Relaxed surfaces of AuBe2 (Fd-3m)

Miller indices refer to the conventional cell with roughly a = 6.3 Å. A slab's termination, or an adsorbate's site, needn't be the most stable one. Unless it was free, the lattice is the bulk crystal's, which may come from another functional.

A (100) slab (20 Au and 40 Be atoms), relaxed in r2SCAN:
60
Lattice="6.4061 0 0 0 6.4061 0 0 0 30.2353" pbc="T T F"
Au 5.605 0.801 7.581
Be 3.287 0.151 8.022
Be 1.518 1.451 8.022
Be 6.258 3.119 8.019
Be 4.953 4.889 8.019
Au 3.696 2.705 8.303
Au 1.108 5.302 8.303
Be 1.604 3.206 9.463
Be 3.2 4.802 9.463
Be 0.017 1.621 9.684
Be 4.788 6.387 9.684
Au 2.402 0.801 10.25
Au 5.605 4.004 10.238
Be 3.202 3.201 11.08
Be 1.603 4.806 11.08
Be 6.402 0.008 11.182
Be 4.808 1.594 11.182
Au 0.868 2.477 11.914
Au 3.937 5.531 11.914
Be 3.188 1.62 12.71
Be 4.787 3.214 12.702
Be 0.018 4.793 12.702
Be 1.617 6.387 12.71
Au 5.605 0.801 13.403
Au 2.402 4.004 13.646
Be 3.21 0.005 14.306
Be 1.595 1.596 14.306
Be 6.405 3.203 14.308
Be 4.805 4.805 14.308
Au 4.123 2.402 15.118
Au 0.681 5.605 15.118
Be 4.805 0 15.928
Be 6.405 1.601 15.928
Be 1.595 3.208 15.929
Be 3.21 4.799 15.929
Au 2.402 0.801 16.59
Au 5.605 4.004 16.832
Be 0.018 0.011 17.533
Be 4.787 1.59 17.533
Be 3.188 3.184 17.526
Be 1.617 4.823 17.526
Au 0.868 2.328 18.322
Au 3.937 5.68 18.322
Be 4.808 3.211 19.053
Be 6.402 4.797 19.053
Be 3.202 1.603 19.156
Be 1.603 6.404 19.156
Au 5.605 0.801 19.997
Au 2.402 4.004 19.986
Be 0.017 3.184 20.551
Be 4.788 4.824 20.551
Be 3.2 0.003 20.773
Be 1.604 1.599 20.773
Au 3.696 2.099 21.932
Au 1.108 5.909 21.932
Be 6.258 1.686 22.216
Be 1.518 3.354 22.214
Be 3.287 4.654 22.214
Be 4.953 6.322 22.216
Au 5.605 4.004 22.655

A (100) slab (10 Au and 20 Be atoms), relaxed in r2SCAN with the first 12 atoms held:
30
Lattice="4.5298 0 0 0 4.5298 0 0 0 29.4346" pbc="T T F"
Au 3.397 2.265 11.915
Be 1.132 1.132 12.715
Be 1.132 3.397 12.715
Au 3.397 0 13.516
Be 0 2.265 14.317
Be 2.265 2.265 14.317
Au 1.132 0 15.118
Be 3.397 1.132 15.918
Be 3.397 3.397 15.918
Au 1.132 2.265 16.719
Be 0 0 17.52
Be 2.265 0 17.52
Au 3.397 0 7.269
Be 2.277 2.265 7.964
Be 4.518 2.265 7.964
Au 1.132 0 8.653
Be 3.397 1.137 9.555
Be 3.397 3.393 9.555
Au 1.132 2.265 10.287
Be 2.269 0 11.129
Be 4.526 0 11.129
Au 3.397 2.265 18.308
Be 1.132 1.139 19.117
Be 1.132 3.391 19.117
Au 3.397 0 19.886
Be 0.013 2.265 20.718
Be 2.252 2.265 20.718
Au 1.132 0 21.679
Be 3.397 1.054 22.111
Be 3.397 3.476 22.111

A (111) slab (16 Au and 32 Be atoms), relaxed in r2SCAN with the first 20 atoms held:
48
Lattice="4.5298 0 0 0 7.8459 0 0 0 29.0143" pbc="T T F"
Au 3.397 1.961 11.733
Au 1.132 5.884 11.733
Be 0 0 13.12
Be 2.265 0 13.12
Be 1.132 1.961 13.12
Be 0 3.923 13.12
Be 2.265 3.923 13.12
Be 3.397 5.884 13.12
Au 3.397 1.961 14.507
Au 1.132 5.884 14.507
Be 1.132 3.269 14.969
Be 3.397 7.192 14.969
Au 1.132 0.654 15.432
Au 3.397 4.577 15.432
Be 3.397 0.654 16.819
Be 0 2.615 16.819
Be 2.265 2.615 16.819
Be 1.132 4.577 16.819
Be 0 6.538 16.819
Be 2.265 6.538 16.819
Au 1.132 0.696 7.455
Be 3.397 1.513 7.596
Be 1.132 6.037 7.602
Au 3.397 6.883 7.905
Au 1.132 3.511 8.027
Be 3.397 3.262 9.298
Be 2.281 5.21 9.328
Be 4.513 5.21 9.328
Be 2.269 1.363 9.517
Be 4.526 1.363 9.517
Be 1.132 7.188 9.507
Au 1.132 3.259 10.844
Au 3.397 7.201 10.75
Be 3.397 4.557 11.218
Be 1.132 0.66 11.289
Au 1.132 0.889 18.3
Au 3.397 4.373 18.252
Be 3.397 1.956 18.69
Be 1.132 5.907 18.688
Au 3.397 7.128 18.823
Au 1.132 3.326 19.878
Be 2.269 1.282 20.548
Be 4.526 1.282 20.548
Be 3.397 3.316 20.509
Be 2.282 5.296 20.561
Be 4.512 5.296 20.561
Be 1.132 7.217 20.612
Au 3.397 7.212 21.559

A (331) slab (28 Au and 56 Be atoms), relaxed in r2SCAN with the first 30 atoms held:
84
Lattice="4.5298 0 0 0 19.745 0 0 0 24.5077" pbc="T T F"
Au 1.132 8.054 10.6
Au 3.397 17.926 10.6
Be 3.397 2.338 10.784
Be 1.132 12.211 10.784
Au 3.397 6.495 10.968
Au 1.132 16.368 10.968
Be 0 4.157 11.519
Be 2.265 4.157 11.519
Be 3.397 9.093 11.519
Be 0 14.029 11.519
Be 2.265 14.029 11.519
Be 1.132 18.966 11.519
Au 1.132 1.819 12.07
Au 3.397 11.691 12.07
Be 1.132 5.975 12.254
Be 3.397 15.848 12.254
Au 3.397 0.26 12.438
Au 1.132 10.132 12.438
Be 3.397 2.858 12.989
Be 0 7.794 12.989
Be 2.265 7.794 12.989
Be 1.132 12.73 12.989
Be 0 17.667 12.989
Be 2.265 17.667 12.989
Au 3.397 5.456 13.54
Au 1.132 15.328 13.54
Be 3.397 9.613 13.724
Be 1.132 19.485 13.724
Au 1.132 3.897 13.907
Au 3.397 13.77 13.907
Be 1.132 18.289 7.277
Be 0.05 3.008 7.393
Be 2.215 3.008 7.393
Au 3.397 18.699 7.825
Au 1.132 0.824 7.883
Be 1.132 4.869 7.879
Au 3.397 10.747 7.949
Be 3.397 14.715 8.04
Au 1.132 9.071 8.06
Be 3.397 1.485 8.389
Be 0.004 16.642 8.481
Be 2.261 16.642 8.481
Au 3.397 4.728 8.558
Be 0.01 6.857 8.61
Be 2.255 6.857 8.61
Be 1.132 11.791 8.57
Au 1.132 14.458 8.597
Be 3.397 8.665 9.168
Be 1.132 18.401 9.411
Au 3.397 12.985 9.568
Au 1.132 3.089 9.653
Be 1.132 5.501 10.038
Be 2.286 0.489 10.09
Be 4.509 0.489 10.09
Be 0.005 10.455 10.092
Be 2.26 10.455 10.092
Be 3.397 15.437 10.1
Be 0.011 1.575 14.444
Be 2.254 1.575 14.444
Be 1.132 6.448 14.376
Be 2.28 11.405 14.404
Be 4.515 11.405 14.404
Be 3.397 16.263 14.483
Au 3.397 18.671 14.844
Au 1.132 8.907 14.969
Be 1.132 13.27 15.078
Be 3.397 3.329 15.394
Au 3.397 7.382 15.844
Be 0.007 5.207 15.918
Be 2.258 5.207 15.918
Be 3.397 10.085 15.94
Be 2.284 14.951 15.998
Be 4.511 14.951 15.998
Au 1.132 17.083 15.955
Be 1.132 0.49 16.085
Be 1.132 7.103 16.435
Au 1.132 2.999 16.462
Au 1.132 11.184 16.53
Au 3.397 1.133 16.628
Au 3.397 12.941 16.72
Be 3.397 16.906 16.657
Be 1.132 13.364 17.237
Be 2.327 18.746 17.155
Be 4.468 18.746 17.155

A (311) slab (24 Au and 48 Be atoms), relaxed in r2SCAN with the first 26 atoms held:
72
Lattice="7.8459 0 0 2.6153 8.6739 0 0 0 25.8091" pbc="T T F"
Be 4.577 2.168 10.973
Be 5.884 6.505 10.973
Au 8.5 3.351 11.697
Au 9.807 7.688 11.697
Be 2.615 1.577 11.939
Be 6.538 1.577 11.939
Be 3.269 3.746 11.939
Be 3.923 5.914 11.939
Be 7.846 5.914 11.939
Be 4.577 8.083 11.939
Au 5.884 4.14 12.18
Au 7.192 8.477 12.18
Be 0.654 0.986 12.905
Be 1.961 5.323 12.905
Au 4.577 2.168 13.629
Au 5.884 6.505 13.629
Be 2.615 0.394 13.87
Be 6.538 0.394 13.87
Be 7.192 2.563 13.87
Be 3.923 4.731 13.87
Be 7.846 4.731 13.87
Be 8.5 6.9 13.87
Au 1.961 2.957 14.112
Au 3.269 7.294 14.112
Be 5.884 4.14 14.836
Be 7.192 8.477 14.836
Be 4.528 4.536 7.353
Au 7.323 1.323 7.979
Au 8.47 5.775 7.986
Au 5.725 6.414 8.035
Au 4.623 2.299 8.128
Be 6.531 3.941 8.053
Be 2.596 3.98 8.134
Be 3.214 6.095 8.102
Be 3.914 8.288 8.148
Be 7.8 8.326 8.082
Be 1.949 1.758 8.175
Be 9.782 7.7 8.935
Be 8.488 3.358 8.973
Au 3.358 0.162 9.507
Au 4.603 4.542 9.856
Be 5.869 0.613 9.979
Be 2.62 2.756 10.003
Be 6.541 2.773 9.997
Be 7.177 4.921 10.006
Be 3.924 7.097 9.994
Be 7.815 7.112 9.991
Au 2.014 5.301 10.326
Au 0.814 0.939 10.382
Au 1.801 5.369 15.427
Au 0.601 1.007 15.483
Be 3.284 1.387 15.803
Be 3.92 3.535 15.812
Be 7.841 3.552 15.806
Be 4.592 5.696 15.83
Be 5.262 7.87 15.818
Be 9.152 7.886 15.815
Au 5.858 1.766 15.954
Au 7.103 6.146 16.302
Be 1.973 2.95 16.836
Be 3.294 7.282 16.874
Be 8.512 4.55 17.635
Be 7.247 0.213 17.707
Be 7.866 2.328 17.675
Au 5.838 4.009 17.681
Be 5.276 6.656 17.727
Be 9.162 6.694 17.661
Au 1.992 0.534 17.823
Be 3.93 2.367 17.757
Au 3.138 4.985 17.83
Au 7.351 8.569 17.774
Be 5.933 1.772 18.456

A (211) slab (32 Au and 64 Be atoms), relaxed in r2SCAN:
96
Lattice="4.5298 0 0 0 22.1915 0 0 0 24.6812" pbc="T T F"
Be 0.044 2.029 7.357
Be 2.221 2.029 7.357
Be 1.132 0.051 7.805
Au 1.132 4.132 7.838
Be 3.397 5.216 7.788
Au 1.132 6.889 7.834
Be 1.132 10.873 7.9
Be 3.397 16.359 7.996
Au 1.132 18.202 8.002
Au 1.132 15.415 8.114
Be 0.02 9.038 8.233
Be 2.245 9.038 8.233
Au 3.397 0.184 8.346
Be 0.024 20.282 8.421
Be 2.241 20.282 8.421
Au 3.397 11.177 8.519
Be 3.397 7.258 8.852
Au 3.397 13.965 8.918
Be 1.132 13.01 8.956
Be 3.397 18.462 8.992
Be 1.132 1.849 9.226
Au 3.397 2.997 9.203
Be 2.271 5.513 9.703
Be 4.524 5.513 9.703
Be 0.001 16.738 9.858
Be 2.264 16.738 9.858
Be 3.397 9.186 10.243
Au 1.132 10.774 10.327
Au 1.132 21.907 10.296
Be 1.132 3.704 10.445
Au 1.132 7.986 10.394
Be 3.397 20.342 10.396
Be 1.132 14.796 10.457
Au 1.132 19.136 10.625
Be 2.276 12.905 10.929
Be 4.519 12.905 10.929
Be 2.268 1.855 11.155
Be 4.527 1.855 11.155
Be 1.132 5.611 11.621
Au 3.397 6.976 11.617
Be 3.397 11.074 11.61
Au 3.397 15.135 11.567
Au 3.397 4.206 11.685
Au 3.397 17.949 11.722
Be 1.132 16.66 11.774
Be 3.397 22.188 11.753
Be 0.008 9.237 12.26
Be 2.257 9.237 12.26
Be 2.273 20.352 12.421
Be 4.522 20.352 12.421
Be 1.132 7.401 12.928
Be 3.397 12.929 12.907
Au 1.132 3.191 12.996
Au 1.132 11.64 12.959
Au 1.132 0.421 13.065
Be 3.397 1.786 13.06
Au 1.132 14.453 13.114
Be 1.132 18.515 13.071
Be 0.003 5.542 13.526
Be 2.262 5.542 13.526
Be 0.011 16.684 13.752
Be 2.254 16.684 13.752
Au 3.397 10.452 14.056
Be 3.397 3.693 14.236
Be 3.397 14.792 14.224
Be 1.132 9.247 14.286
Au 3.397 21.603 14.287
Au 3.397 7.682 14.385
Au 3.397 18.815 14.355
Be 1.132 20.403 14.438
Be 2.266 12.851 14.823
Be 4.529 12.851 14.823
Be 0.006 1.884 14.978
Be 2.259 1.884 14.978
Au 1.132 4.4 15.478
Be 3.397 5.548 15.455
Be 1.132 11.127 15.69
Be 3.397 16.578 15.725
Be 1.132 0.14 15.829
Au 1.132 15.624 15.763
Au 1.132 18.412 16.162
Au 1.132 7.213 16.335
Be 2.289 9.307 16.26
Be 4.506 9.307 16.26
Be 2.285 20.551 16.448
Be 4.51 20.551 16.448
Au 3.397 14.174 16.567
Au 3.397 11.386 16.679
Be 1.132 13.229 16.686
Au 3.397 0.508 16.847
Au 3.397 3.265 16.843
Be 3.397 18.716 16.781
Be 1.132 2.181 16.893
Be 3.397 7.347 16.876
Be 2.309 5.368 17.324
Be 4.486 5.368 17.324
